Relaxed surfaces of CaNb2O6 (Pbcn)

Miller indices refer to the conventional cell with roughly a = 14.9 Å, b = 5.8 Å, c = 5.2 Å. A slab's termination, or an adsorbate's site, needn't be the most stable one. Unless it was free, the lattice is the bulk crystal's, which may come from another functional.

A (100) slab with H added as an adsorbate (4 Ca, 1 H, 8 Nb and 24 O atoms, net moment 0.3 μB), relaxed in r2SCAN with the first 11 atoms held:
37
Lattice="5.2176 0 0 0 5.7835 0 0 0 30.0212" pbc="T T F"
Ca 1.378 1.32 6.732
O 0.56 5.242 7.469
O 3.205 0.603 7.628
O 2.456 3.185 7.697
O 5.155 2.516 7.768
Nb 1.032 4.021 8.667
Nb 3.662 1.873 8.791
O 1.961 2.088 9.933
O 4.557 3.736 9.864
O 4.579 0.826 10.143
O 1.955 4.987 10.081
Nb 1.044 1.075 11.291
Nb 3.645 4.717 11.265
O 2.552 0.382 12.277
O 5.161 5.373 12.267
O 0.492 2.319 12.446
O 3.108 3.455 12.407
Ca 3.917 1.612 13.743
Ca 1.296 4.156 13.733
O 2.12 2.309 15.055
O 4.722 3.477 15.114
O 5.208 0.422 15.295
O 2.605 5.334 15.272
Nb 1.586 1.073 16.227
Nb 4.152 4.733 16.241
O 3.212 0.812 17.42
O 0.622 5.046 17.438
O 0.743 2.168 17.635
O 3.262 3.695 17.68
Nb 4.274 1.839 18.735
Nb 1.533 3.992 18.749
O 5.175 3.424 19.709
O 2.534 2.385 19.832
O 4.783 0.703 20.011
H 1.975 1.621 20.049
O 2.135 5.14 19.994
Ca 4.02 4.723 21.002

A (100) slab with H added as an adsorbate (4 Ca, 1 H, 8 Nb and 24 O atoms, net moment 1 μB), relaxed in r2SCAN with the first 11 atoms held:
37
Lattice="5.2176 0 0 0 5.7835 0 0 0 30.0212" pbc="T T F"
Ca 1.378 1.32 6.732
O 0.56 5.242 7.469
O 3.205 0.603 7.628
O 2.456 3.185 7.697
O 5.155 2.516 7.768
Nb 1.032 4.021 8.667
Nb 3.662 1.873 8.791
O 1.961 2.088 9.933
O 4.557 3.736 9.864
O 4.579 0.826 10.143
O 1.955 4.987 10.081
Nb 1.042 1.072 11.289
Nb 3.645 4.711 11.268
O 2.549 0.373 12.277
O 5.157 5.367 12.268
O 3.101 3.441 12.4
O 0.497 2.31 12.453
Ca 3.894 1.609 13.746
Ca 1.315 4.166 13.728
O 4.726 3.46 15.035
O 2.098 2.317 15.126
O 5.209 0.443 15.292
O 2.588 5.396 15.281
Nb 1.549 1.043 16.236
Nb 4.193 4.683 16.22
O 3.211 0.706 17.473
O 3.201 3.617 17.514
O 0.521 4.882 17.463
O 0.641 2.015 17.747
Nb 1.665 3.853 18.689
Nb 4.187 1.586 18.852
O 2.839 2.52 19.828
O 2.065 5.095 19.896
O 4.667 0.352 20.02
O 0.21 3.025 20.088
H 0.762 2.415 20.6
Ca 3.805 4.352 20.993

A (100) slab with H added as an adsorbate (4 Ca, 1 H, 8 Nb and 24 O atoms, net moment 1 μB), relaxed in r2SCAN with the first 11 atoms held:
37
Lattice="5.2176 0 0 0 5.7835 0 0 0 30.0212" pbc="T T F"
Ca 1.378 1.32 6.732
O 0.56 5.242 7.469
O 3.205 0.603 7.628
O 2.456 3.185 7.697
O 5.155 2.516 7.768
Nb 1.032 4.021 8.667
Nb 3.662 1.873 8.791
O 1.961 2.088 9.933
O 4.557 3.736 9.864
O 4.579 0.826 10.143
O 1.955 4.987 10.081
Nb 1.043 1.073 11.295
Nb 3.647 4.714 11.27
O 2.562 0.385 12.269
O 5.172 5.358 12.257
O 3.101 3.452 12.406
O 0.494 2.307 12.459
Ca 1.308 4.162 13.75
Ca 3.892 1.611 13.762
O 2.115 2.321 15.126
O 4.716 3.469 15.066
O 2.639 5.38 15.246
O 0.028 0.417 15.252
Nb 4.162 4.724 16.205
Nb 1.539 1.069 16.265
O 3.276 0.764 17.421
O 0.651 4.965 17.363
O 3.279 3.671 17.622
O 0.685 2.07 17.675
Nb 4.034 1.953 18.733
Nb 1.52 3.93 18.763
O 5.213 3.403 19.734
O 1.985 5.315 19.846
O 2.704 2.714 19.946
H 0.504 0.564 20.085
O 4.75 0.662 20.15
Ca 3.769 4.577 20.84

A (100) slab with H added as an adsorbate (4 Ca, 1 H, 8 Nb and 24 O atoms, net moment 1 μB), relaxed in r2SCAN with the first 11 atoms held:
37
Lattice="5.2176 0 0 0 5.7835 0 0 0 30.0212" pbc="T T F"
Ca 1.378 1.32 6.732
O 0.56 5.242 7.469
O 3.205 0.603 7.628
O 2.456 3.185 7.697
O 5.155 2.516 7.768
Nb 1.032 4.021 8.667
Nb 3.662 1.873 8.791
O 1.961 2.088 9.933
O 4.557 3.736 9.864
O 4.579 0.826 10.143
O 1.955 4.987 10.081
Nb 1.044 1.075 11.298
Nb 3.646 4.716 11.271
O 2.561 0.388 12.272
O 5.173 5.36 12.256
O 3.1 3.456 12.409
O 0.493 2.312 12.459
Ca 3.894 1.622 13.768
Ca 1.303 4.17 13.754
O 2.113 2.336 15.121
O 4.727 3.465 15.087
O 0.029 0.422 15.237
O 2.648 5.396 15.252
Nb 1.548 1.045 16.224
Nb 4.164 4.706 16.241
O 3.242 0.799 17.449
O 0.651 5.012 17.361
O 3.289 3.702 17.635
O 0.649 2.052 17.661
Nb 1.454 3.772 18.629
Nb 4.123 1.763 18.876
O 0.02 3.215 19.801
O 2.707 2.523 19.858
O 4.677 0.5 20.041
O 1.851 5.21 20.046
H 1.112 0.068 20.083
Ca 3.732 4.437 20.728

A (100) slab (4 Ca, 8 Nb and 24 O atoms), relaxed in r2SCAN with the first 11 atoms held:
36
Lattice="5.2176 0 0 0 5.7835 0 0 0 30.0212" pbc="T T F"
Ca 1.378 1.32 6.732
O 0.56 5.242 7.469
O 3.205 0.603 7.628
O 2.456 3.185 7.697
O 5.155 2.516 7.768
Nb 1.032 4.021 8.667
Nb 3.662 1.873 8.791
O 1.961 2.088 9.933
O 4.557 3.736 9.864
O 4.579 0.826 10.143
O 1.955 4.987 10.081
Nb 1.042 1.077 11.299
Nb 3.645 4.715 11.271
O 2.557 0.385 12.273
O 5.166 5.366 12.262
O 3.1 3.452 12.406
O 0.494 2.316 12.458
Ca 3.898 1.613 13.768
Ca 1.309 4.179 13.752
O 2.107 2.341 15.112
O 4.713 3.478 15.064
O 2.648 5.409 15.246
O 0.039 0.429 15.259
Nb 1.562 1.079 16.248
Nb 4.165 4.717 16.222
O 3.249 0.807 17.44
O 0.626 4.97 17.379
O 3.245 3.708 17.588
O 0.649 2.056 17.655
Nb 1.543 3.92 18.728
Nb 4.174 1.772 18.853
O 2.748 2.607 19.82
O 0.05 3.277 19.751
O 2.001 5.188 19.893
O 4.644 0.552 20.053
Ca 3.828 4.472 20.787
